Relaxed surfaces of La4Zn3O9 (Pnma)

Miller indices refer to the conventional cell with roughly a = 5.6 Å, b = 28.4 Å, c = 5.8 Å. A slab's termination, or an adsorbate's site, needn't be the most stable one. Unless it was free, the lattice is the bulk crystal's, which may come from another functional.

A (011) slab (64 La, 144 O and 48 Zn atoms), relaxed in r2SCAN with the first 96 atoms held:
256
Lattice="11.0163 0 0 0 28.9453 0 0 0 26.8428" pbc="T T F"
La 4.102 12.544 11.609
La 9.611 12.544 11.609
La 4.16 27.017 11.609
La 9.668 27.017 11.609
O 1.425 13.147 11.817
O 6.933 13.147 11.817
O 1.33 27.62 11.817
O 6.838 27.62 11.817
O 1.167 8.542 11.874
O 6.675 8.542 11.874
Zn 1.39 10.85 11.876
Zn 6.899 10.85 11.876
O 1.587 23.015 11.874
O 7.095 23.015 11.874
Zn 1.364 25.323 11.876
Zn 6.872 25.323 11.876
O 2.721 2.564 12.026
O 8.23 2.564 12.026
O 0.033 17.037 12.026
O 5.541 17.037 12.026
O 5.476 2.585 12.131
O 10.984 2.585 12.131
La 4.226 9.083 12.129
La 9.734 9.083 12.129
O 2.787 17.058 12.131
O 8.295 17.058 12.131
La 4.037 23.555 12.129
La 9.545 23.555 12.129
O 1.167 5.193 12.546
O 6.675 5.193 12.546
O 1.587 19.666 12.546
O 7.095 19.666 12.546
La 4.226 4.793 12.99
La 9.734 4.793 12.99
Zn 1.604 7.018 12.962
Zn 7.112 7.018 12.962
La 4.037 19.265 12.99
La 9.545 19.265 12.99
Zn 1.15 21.491 12.962
Zn 6.658 21.491 12.962
O 2.845 10.859 13.231
O 8.353 10.859 13.231
O 5.417 25.331 13.231
O 10.925 25.331 13.231
O 3.601 7.086 13.3
O 9.109 7.086 13.3
O 4.661 21.559 13.3
O 10.169 21.559 13.3
Zn 1.39 3.064 13.439
Zn 6.899 3.064 13.439
O 0.091 10.893 13.404
O 5.599 10.893 13.404
Zn 1.364 17.537 13.439
Zn 6.872 17.537 13.439
O 2.663 25.366 13.404
O 8.171 25.366 13.404
La 4.102 1.399 13.846
La 9.611 1.399 13.846
O 4.179 13.55 13.825
O 9.687 13.55 13.825
La 4.16 15.871 13.846
La 9.668 15.871 13.846
O 4.084 28.023 13.825
O 9.592 28.023 13.825
La 1.348 13.074 14.249
La 6.856 13.074 14.249
La 1.406 27.547 14.249
La 6.914 27.547 14.249
O 1.425 0.922 14.27
O 6.933 0.922 14.27
O 1.33 15.395 14.27
O 6.838 15.395 14.27
O 2.845 3.579 14.692
O 8.353 3.579 14.692
Zn 4.145 11.408 14.657
Zn 9.653 11.408 14.657
O 5.417 18.052 14.692
O 10.925 18.052 14.692
Zn 4.118 25.881 14.657
Zn 9.626 25.881 14.657
O 0.847 7.386 14.796
O 6.355 7.386 14.796
O 1.907 21.859 14.796
O 7.415 21.859 14.796
O 0.091 3.614 14.865
O 5.599 3.614 14.865
O 2.663 18.087 14.865
O 8.171 18.087 14.865
Zn 4.358 7.454 15.133
Zn 9.866 7.454 15.133
La 1.471 9.68 15.105
La 6.98 9.68 15.105
Zn 3.904 21.927 15.133
Zn 9.413 21.927 15.133
La 1.283 24.153 15.105
La 6.791 24.153 15.105
Zn 6.872 1.509 8.137
O 0.384 10.031 8.052
O 5.874 9.96 8.051
O 7.436 14.218 8.079
Zn 6.899 15.981 8.137
O 7.897 24.433 8.051
O 2.37 24.504 8.052
O 6.334 28.691 8.079
La 10.038 0.537 8.501
La 3.733 15.009 8.501
La 3.875 0.39 8.554
La 9.895 14.863 8.554
La 6.53 12.07 8.735
O 1.481 14.292 8.702
La 7.241 26.543 8.735
O 1.273 28.765 8.702
O 4.311 12.735 8.774
O 9.46 27.207 8.774
La 1.394 12.023 8.86
O 10.11 12.63 8.934
La 1.36 26.495 8.86
O 3.661 27.102 8.934
O 8.346 2.173 9.023
Zn 9.819 10.613 9.006
O 5.424 16.645 9.023
Zn 3.952 25.086 9.006
Zn 4.29 10.061 9.133
Zn 9.481 24.534 9.133
O 2.762 2.241 9.321
O 5.666 2.404 9.308
O 0.828 6.193 9.269
O 6.381 6.283 9.298
O 11.009 16.713 9.321
O 8.104 16.876 9.308
O 1.926 20.666 9.269
O 7.389 20.755 9.298
O 0.093 2.409 9.407
O 2.661 16.882 9.407
La 1.282 8.476 9.528
La 7.066 8.505 9.513
La 1.472 22.948 9.528
La 6.705 22.978 9.513
Zn 10.028 6.284 9.805
Zn 4.532 6.407 9.778
Zn 3.743 20.757 9.805
Zn 9.238 20.879 9.778
O 3.868 8.153 9.859
O 9.902 22.626 9.859
O 9.456 8.068 9.959
O 8.162 10.703 10.03
O 4.314 22.541 9.959
O 5.609 25.176 10.03
La 1.493 4.159 10.21
O 2.726 10.586 10.208
La 1.261 18.632 10.21
O 0.028 25.058 10.208
La 6.922 4.299 10.31
La 6.848 18.772 10.31
Zn 4.163 2.648 10.589
Zn 9.62 2.648 10.607
O 3.983 4.822 10.616
O 9.292 4.777 10.624
O 5.427 10.763 10.643
Zn 4.151 17.12 10.607
Zn 9.608 17.12 10.589
O 4.478 19.25 10.624
O 9.788 19.295 10.616
O 8.344 25.235 10.643
O 10.921 10.671 10.683
O 2.85 25.143 10.683
O 4.328 0.236 10.869
O 9.715 0.253 10.85
O 4.055 14.726 10.85
O 9.443 14.709 10.869
La 1.338 0.904 10.986
La 1.416 15.377 10.986
La 6.821 0.871 11.09
La 6.949 15.344 11.09
O 3.897 9.292 15.508
O 9.873 23.765 15.508
O 9.386 9.266 15.576
O 4.384 23.739 15.576
O 2.689 11.945 15.808
O 8.2 11.94 15.791
O 0.065 26.417 15.808
O 5.57 26.412 15.791
La 7.015 5.268 15.902
La 1.406 5.351 15.855
La 6.756 19.741 15.902
La 1.348 19.824 15.855
O 9.885 1.266 16.229
O 9.541 5.924 16.19
O 3.74 6.02 16.233
O 5.503 11.764 16.222
O 3.885 15.739 16.229
O 4.229 20.397 16.19
O 10.03 20.492 16.233
O 8.267 26.237 16.222
O 4.223 1.354 16.253
Zn 9.689 3.352 16.304
Zn 4.12 3.463 16.276
O 0.006 11.7 16.305
O 9.547 15.826 16.253
Zn 4.082 17.824 16.304
Zn 9.65 17.936 16.276
O 2.748 26.173 16.305
La 1.388 1.816 16.527
La 1.366 16.289 16.527
La 6.806 1.969 16.595
La 6.964 16.442 16.595
La 4.366 13.615 17.101
La 9.618 13.579 17.072
La 4.153 28.052 17.072
La 9.405 28.088 17.101
O 6.744 14.137 17.224
O 1.022 14.16 17.218
O 1.732 28.633 17.218
O 7.027 28.61 17.224
Zn 1.61 12.274 17.439
Zn 1.144 26.746 17.439
O 8.233 3.771 17.497
O 5.604 3.89 17.468
O 1.328 9.439 17.51
Zn 7.13 11.891 17.482
O 5.538 18.244 17.497
O 8.166 18.363 17.468
O 1.426 23.912 17.51
Zn 6.64 26.364 17.482
O 6.634 9.755 17.558
O 7.136 24.228 17.558
O 0.05 3.618 17.737
La 4.105 10.014 17.74
O 2.704 18.09 17.737
La 9.665 24.487 17.74
O 2.868 3.806 17.845
La 9.917 9.969 17.802
O 10.902 18.279 17.845
La 3.853 24.442 17.802
O 6.773 6.372 18.087
O 6.997 20.844 18.087
Zn 7.3 8.153 18.244
Zn 6.47 22.626 18.244
La 9.395 5.648 18.4
La 4.52 5.676 18.397
O 0.878 6.241 18.437
Zn 1.869 7.836 18.365
La 4.375 20.121 18.4
La 9.251 20.148 18.397
O 1.876 20.714 18.437
Zn 0.886 22.309 18.365
O 8.825 11.928 18.478
O 3.257 12.077 18.466
O 4.945 26.4 18.478
O 10.513 26.55 18.466
Zn 1.391 4.44 18.73
O 9.14 8 18.724
Zn 1.363 18.913 18.73
O 4.631 22.473 18.724
O 3.715 7.924 18.766
O 10.056 22.397 18.766

A (151) slab (64 La, 144 O and 48 Zn atoms), relaxed in r2SCAN with the first 120 atoms held:
256
Lattice="7.9232 0 0 3.3 34.6021 0 0 0 30.3173" pbc="T T F"
Zn 10.336 27.998 12.225
La 6.834 7.99 12.281
La 8.218 25.288 12.285
O 8.677 15.095 12.408
O 8.804 18.155 12.431
La 4.392 25.214 12.393
O 6.111 32.392 12.415
O 3.126 0.815 12.487
O 10.088 29.883 12.507
O 4.527 15.487 12.67
O 4.44 22.555 12.715
O 10.261 32.773 12.692
O 6.783 5.185 12.815
O 4.184 12.409 12.755
O 4.283 27.565 12.846
Zn 0.839 5.397 12.882
Zn 4.792 5.402 12.876
O 2.806 5.679 12.931
Zn 2.462 22.692 12.891
Zn 6.432 22.687 12.898
O 6.774 29.525 13.021
O 8.418 22.834 13.139
O 8.794 12.051 13.269
La 2.796 2.875 13.503
O 5.858 9.828 13.471
La 2.532 16.729 13.512
La 8.448 20.2 13.469
La 8.183 34.054 13.478
La 6.869 2.814 13.592
La 6.605 16.667 13.601
La 4.598 20.138 13.558
O 9.195 27.039 13.599
La 4.333 33.992 13.567
O 6.259 24.817 13.801
O 6.635 14.033 13.931
O 8.278 7.343 14.048
O 4.324 31.189 14.139
O 2.846 9.302 14.224
Zn 4.668 14.176 14.179
Zn 8.621 14.18 14.172
Zn 6.291 31.47 14.188
Zn 10.261 31.466 14.194
O 2.945 24.458 14.315
O 8.269 31.683 14.255
O 4.792 4.095 14.378
O 2.689 14.312 14.354
O 2.602 21.38 14.4
O 0.703 1.45 14.583
O 4.964 6.984 14.562
O 6.249 18.712 14.639
O 1.018 4.476 14.655
La 2.738 11.654 14.677
O 6.376 21.772 14.662
Zn 4.717 8.87 14.844
La 6.834 11.579 14.785
La 8.218 28.877 14.789
La 4.392 28.802 14.896
O 5.239 1.133 15.039
O 2.862 18.395 15.095
Zn 10.013 25.984 15.112
Zn 1.21 8.618 15.205
O 8.362 16.208 15.222
O 5.984 33.47 15.278
La 6.832 5.8 15.421
La 3.005 5.725 15.529
La 4.389 23.023 15.533
Zn 6.506 25.732 15.473
La 8.486 22.948 15.64
O 4.847 12.83 15.655
O 4.975 15.89 15.678
O 10.205 30.127 15.662
O 10.52 33.152 15.734
O 6.259 27.618 15.755
O 8.621 13.222 15.917
O 6.432 30.507 15.94
O 8.278 10.144 16.003
O 8.534 20.29 15.963
O 2.954 2.919 16.062
Zn 0.962 3.136 16.123
Zn 4.932 3.132 16.13
Zn 2.602 20.422 16.145
Zn 6.555 20.426 16.139
O 8.377 25.3 16.093
O 6.9 3.413 16.178
O 2.945 27.259 16.269
O 4.588 20.569 16.386
O 4.964 9.785 16.517
O 2.028 7.563 16.718
La 4.619 17.935 16.717
La 4.354 31.788 16.726
La 3.04 0.548 16.839
La 6.89 0.61 16.751
La 2.775 14.402 16.848
La 6.626 14.464 16.76
La 8.692 17.873 16.805
O 5.366 24.774 16.847
La 8.427 31.727 16.814
O 2.429 22.551 17.048
O 2.806 11.768 17.178
O 4.449 5.077 17.296
Zn 4.792 11.915 17.419
Zn 8.762 11.91 17.426
O 8.418 28.924 17.387
Zn 6.432 29.2 17.442
Zn 10.385 29.205 17.435
O 6.94 7.037 17.472
O 4.44 29.417 17.502
O 0.962 1.829 17.625
O 6.783 12.047 17.602
O 6.696 19.115 17.647
O 7.039 22.193 17.562
O 1.135 4.719 17.81
O 8.097 33.787 17.831
O 5.112 2.21 17.902
La 6.832 9.389 17.925
O 2.419 16.447 17.887
O 2.547 19.507 17.909
La 3.005 9.314 18.032
La 4.389 26.612 18.036
Zn 0.888 6.604 18.092
O 10.269 28.563 8.04
O 6.244 28.29 8.164
O 5.836 31.917 8.371
La 4.183 33.428 8.601
La 8.005 32.982 8.666
Zn 6.221 30.083 8.79
Zn 10.025 30.195 8.804
O 9.846 34.504 8.892
La 8.291 27.49 9
O 3.044 0.09 9.135
O 4.896 4.235 9.053
O 2.418 22.836 9.119
La 4.203 27.586 9.103
O 8.281 25.218 9.206
O 8.147 30.508 9.39
O 2.847 7.571 9.461
O 6.775 7.633 9.526
O 4.501 20.09 9.537
O 10.765 31.745 9.494
O 7.399 3.024 9.581
O 8.376 19.898 9.608
Zn 10.238 24.705 9.603
O 4.405 25.299 9.591
Zn 4.816 8.06 9.689
Zn 6.364 25.066 9.734
La 5.204 2.091 9.752
Zn 0.862 7.96 9.761
La 6.782 5.301 10.013
La 3.075 5.284 10.108
O 4.743 14.275 10.18
La 8.499 22.058 10.261
La 4.263 22.203 10.28
O 8.93 12.779 10.449
La 2.573 18.927 10.359
La 6.369 18.976 10.392
La 1.19 1.925 10.476
O 10.089 27.191 10.531
O 5.073 29.469 10.452
O 2.551 16.582 10.626
O 3.257 2.997 10.837
Zn 4.635 16.079 10.823
O 6.661 16.688 10.888
O 8.167 33.249 10.901
O 4.202 33.961 10.901
O 0.881 6.226 10.952
O 6.484 23.595 10.96
O 6.678 26.745 10.986
Zn 10.059 34.049 10.953
O 4.886 6.307 11.135
Zn 8.582 16.488 11.063
Zn 6.301 34.023 11.061
O 6.58 11.448 11.16
O 4.567 9.091 11.267
La 6.693 13.654 11.3
O 8.745 9.165 11.359
Zn 8.473 11.17 11.432
La 2.745 13.748 11.386
O 2.327 21.046 11.498
O 2.319 24.312 11.531
La 4.082 31.171 11.605
La 8.173 30.97 11.743
O 6.329 1.123 11.94
O 6.632 20.709 11.906
Zn 5.877 28.256 11.856
Zn 4.993 10.854 11.963
O 4.361 18.449 11.994
O 0.845 3.181 12.239
La 2.75 8.121 12.196
La 8.473 26.481 18.121
O 10.378 31.421 18.078
O 6.862 16.153 18.323
O 4.591 13.893 18.411
Zn 6.23 23.748 18.354
O 4.894 33.479 18.377
Zn 5.346 6.346 18.461
La 3.051 3.632 18.574
La 7.141 3.431 18.713
O 0.981 10.29 18.787
O 8.896 13.556 18.819
La 8.478 20.855 18.931
Zn 2.751 23.432 18.886
La 4.53 20.948 19.018
O 2.478 25.437 18.958
O 6.656 25.511 19.05
O 4.643 23.154 19.158
O 6.338 28.295 19.183
Zn 4.922 0.579 19.256
O 4.545 7.858 19.331
Zn 2.642 18.114 19.254
Zn 1.164 0.553 19.364
O 7.021 0.642 19.417
O 3.056 1.354 19.416
O 4.739 11.007 19.357
O 4.563 17.914 19.429
O 10.343 28.376 19.365
Zn 6.589 18.524 19.494
O 7.966 31.605 19.48
O 8.672 18.02 19.691
O 1.134 7.411 19.786
La 10.034 32.677 19.841
O 6.15 5.133 19.865
La 4.854 15.626 19.925
O 2.293 21.823 19.869
La 6.96 12.399 20.037
La 8.651 15.675 19.958
La 2.724 12.544 20.056
O 6.48 20.327 20.137
La 8.148 29.319 20.209
La 4.442 29.301 20.304
Zn 4.859 9.536 20.584
Zn 6.408 26.543 20.628
Zn 10.361 26.642 20.556
La 6.019 32.511 20.566
O 6.818 9.303 20.726
Zn 0.985 9.897 20.715
O 2.848 14.704 20.709
O 3.825 31.578 20.736
O 0.458 2.857 20.824
O 6.722 14.512 20.78
O 4.448 26.969 20.792
O 3.076 4.094 20.927
O 8.376 27.031 20.856
O 2.942 9.384 21.111
La 7.02 7.016 21.214
O 8.806 11.766 21.198
O 8.179 34.512 21.182
La 2.933 7.112 21.317
O 6.328 30.367 21.264
O 1.377 0.099 21.426
Zn 1.199 4.407 21.513
Zn 5.003 4.519 21.528
La 7.04 1.174 21.716
La 3.218 1.62 21.652
O 5.387 2.685 21.946
O 4.979 6.312 22.153
O 0.954 6.039 22.277

A (171) slab (64 La, 144 O and 48 Zn atoms), relaxed in r2SCAN with the first 100 atoms held:
256
Lattice="7.9232 0 0 3.0354 39.6679 0 0 0 27.1887" pbc="T T F"
La 0.789 2.5 11.847
O 6.37 19.577 11.848
La 4.862 2.425 11.924
Zn 4.452 14.334 11.904
La 2.267 22.306 11.877
La 6.567 11.211 11.97
La 6.34 22.23 11.954
O 4.175 28.184 12.044
O 7.888 39.234 12.03
O 2.689 8.265 12.131
La 2.741 11.12 12.064
Zn 4.403 19.678 12.116
Zn 8.356 19.683 12.11
La 7.953 30.95 12.067
Zn 5.655 33.94 12.137
Zn 5.902 39.498 12.13
Zn 9.855 39.504 12.124
O 0.875 0.034 12.225
Zn 0.698 8.469 12.227
Zn 4.668 8.463 12.232
Zn 8.869 14.027 12.219
La 2.473 17.108 12.195
Zn 2.197 28.289 12.24
Zn 6.167 28.284 12.246
La 4.127 30.859 12.161
O 6.635 8.733 12.326
La 6.57 17.017 12.289
O 2.425 19.783 12.312
La 3.86 36.847 12.292
La 6.626 5.874 12.432
La 8.183 25.737 12.402
La 7.956 36.756 12.386
La 2.775 5.799 12.509
La 4.333 25.661 12.48
O 8.153 28.39 12.508
Zn 10.071 33.633 12.452
O 4.019 33.105 12.993
O 9.823 35.447 13.039
O 4.532 4.291 13.264
O 8.014 15.402 13.255
O 5.984 24.078 13.313
O 4.583 18.108 13.352
O 5.847 37.937 13.358
O 6.513 1.629 13.527
O 0.698 6.934 13.494
O 1.764 12.738 13.538
O 8.097 21.511 13.478
O 2.338 26.748 13.514
O 5.994 30.237 13.485
O 6.51 35.009 13.487
O 1.145 3.903 13.662
O 4.184 10.192 13.701
O 4.7 14.964 13.703
O 8.356 18.452 13.675
O 2.597 23.69 13.711
O 8.93 32.463 13.65
O 9.996 38.267 13.694
O 4.847 7.264 13.83
O 6.111 27.092 13.836
O 3.126 1.241 13.925
O 4.71 21.123 13.876
O 2.68 29.799 13.934
O 0.871 9.754 14.15
O 6.675 12.096 14.196
Zn 8.546 11.568 14.737
O 2.541 16.811 14.681
La 6.361 19.539 14.709
La 7.919 39.402 14.68
La 2.738 8.445 14.803
La 2.511 19.464 14.786
La 4.068 39.327 14.757
La 6.834 8.353 14.897
Zn 4.527 16.917 14.943
Zn 8.497 16.911 14.948
O 8.269 25.417 14.877
La 4.124 28.184 14.9
O 4.059 36.468 14.862
O 6.783 5.499 14.964
La 6.567 14.342 15.028
La 8.221 28.093 14.994
Zn 9.748 31.174 14.97
Zn 6.026 36.737 14.956
Zn 9.996 36.732 14.962
Zn 0.839 5.697 15.065
Zn 4.792 5.703 15.059
Zn 5.039 11.26 15.051
La 2.741 14.25 15.121
O 6.519 17.017 15.144
Zn 2.338 25.517 15.079
Zn 6.291 25.523 15.073
La 7.953 34.081 15.125
O 8.005 36.936 15.058
O 2.806 5.967 15.159
La 4.354 22.97 15.235
La 4.127 33.989 15.218
La 6.869 3.032 15.342
La 2.796 3.107 15.265
La 8.427 22.895 15.312
O 4.324 25.623 15.34
Zn 6.242 30.867 15.285
O 3.989 15.65 8.292
O 8.602 18.997 8.324
O 6.756 4.628 8.395
O 8.4 7.88 8.385
O 8.274 24.636 8.356
O 9.918 27.876 8.442
O 6.033 33.073 8.427
O 3.091 6.599 8.546
O 4.702 13.057 8.484
O 4.551 26.468 8.503
O 10.02 34.79 8.516
O 8.497 15.28 8.579
O 4.22 37.283 8.573
La 6.17 14.726 8.672
La 0.88 5.66 8.875
O 6.307 17.504 8.929
La 2.414 25.385 8.928
La 2.571 14.086 9.024
Zn 8.299 17.135 8.974
O 0.879 2.213 9.147
O 4.657 2.453 9.144
O 2.42 22.44 9.099
La 4.657 5.128 9.202
O 6.242 22.479 9.202
La 6.188 25.017 9.169
La 3.972 33.561 9.222
Zn 10.49 36.459 9.152
Zn 6.882 2.887 9.279
O 6.672 10.864 9.348
O 2.431 11.384 9.3
Zn 8.36 22.853 9.31
O 8.129 30.97 9.267
Zn 2.73 2.653 9.398
La 2.511 8.76 9.422
La 6.651 19.698 9.389
Zn 4.31 22.573 9.45
O 3.956 31.142 9.37
Zn 6.136 31.312 9.401
La 8.02 33.778 9.365
Zn 8.479 11.421 9.548
Zn 4.705 11.479 9.46
Zn 4.533 16.965 9.48
La 2.327 19.866 9.49
La 4.01 28.442 9.528
Zn 9.976 31.126 9.525
Zn 5.697 36.52 9.628
La 3.895 39.39 9.61
La 6.745 8.571 9.728
La 8.246 28.383 9.742
La 7.778 39.622 9.689
O 7.399 35.843 10.212
O 5.911 38.365 10.328
O 6.694 0.985 10.377
O 4.492 9.714 10.465
O 3.764 18.303 10.489
O 8.394 20.98 10.462
O 6.067 29.625 10.5
O 2.636 4.255 10.639
O 4.197 24.26 10.601
O 10.116 37.773 10.55
O 9.831 32.799 10.728
O 2.936 1.303 10.821
O 8.24 6.614 10.826
O 0.776 9.733 10.774
O 5.542 15.515 10.813
O 4.284 21.231 10.843
O 6.547 26.592 10.843
O 9.818 26.574 10.794
O 4.605 35.218 10.834
O 4.983 6.604 10.93
O 8.552 17.798 10.899
O 10.006 29.715 10.896
O 8.181 12.649 11.082
O 6.766 3.721 11.217
O 8.275 23.709 11.193
O 6.392 32.473 11.185
O 2.572 14.846 11.351
O 4.597 12.411 11.505
O 6.097 32.789 15.684
O 8.122 30.355 15.838
O 0.892 1.811 15.971
O 4.302 12.728 16.003
O 2.419 21.492 15.996
O 2.512 32.551 16.107
O 8.611 15.486 16.292
O 4.147 18.608 16.346
O 6.41 23.97 16.346
O 2.142 27.403 16.289
O 5.711 38.597 16.259
O 4.722 4.229 16.368
O 6.089 9.983 16.355
O 8.799 18.626 16.395
O 5.152 29.686 16.376
O 9.918 35.467 16.415
O 10.377 38.587 16.363
O 8.786 12.402 16.46
O 5.023 1.277 16.55
O 0.578 7.428 16.639
O 6.497 20.94 16.587
O 4.627 15.576 16.689
O 2.3 24.221 16.727
O 6.93 26.898 16.7
O 6.202 35.487 16.723
O 0.965 4.548 16.811
O 4.783 6.835 16.86
O 3.295 9.358 16.976
La 2.448 16.817 17.447
La 2.916 5.579 17.499
La 3.949 36.629 17.46
La 6.799 5.81 17.579
Zn 4.997 8.681 17.561
Zn 10.138 33.78 17.64
Zn 8.641 14.074 17.664
La 6.684 16.759 17.66
Zn 6.384 22.628 17.739
La 8.367 25.335 17.699
Zn 6.161 28.235 17.709
Zn 5.989 33.722 17.728
Zn 4.929 2.88 17.791
La 2.673 11.423 17.823
Zn 4.558 13.889 17.788
O 6.738 14.058 17.818
La 4.043 25.502 17.8
O 4.022 34.336 17.841
La 8.183 36.441 17.767
Zn 0.777 2.646 17.909
O 2.565 14.231 17.922
Zn 2.334 22.347 17.878
O 8.263 33.817 17.889
La 3.001 0.404 17.986
O 3.002 3.079 18.045
O 6.779 3.32 18.041
Zn 8.127 8.741 18.037
La 6.722 11.64 17.967
La 4.506 20.184 18.019
O 4.452 22.722 17.987
O 8.274 22.761 18.09
Zn 2.395 28.065 18.214
La 8.123 31.115 18.165
La 8.28 19.815 18.261
O 4.387 27.697 18.26
La 9.814 39.541 18.313
La 4.524 30.475 18.517
O 6.474 7.918 18.616
O 10.12 29.921 18.61
O 7.603 38.602 18.643
O 8.597 10.41 18.673
O 8.7 17.325 18.747
O 6.143 18.733 18.685
O 5.992 32.144 18.705
O 0.902 0.905 18.793
O 4.661 12.128 18.762
O 2.42 20.564 18.833
O 10.217 37.321 18.803
O 2.092 26.204 18.865
O 6.705 29.551 18.896
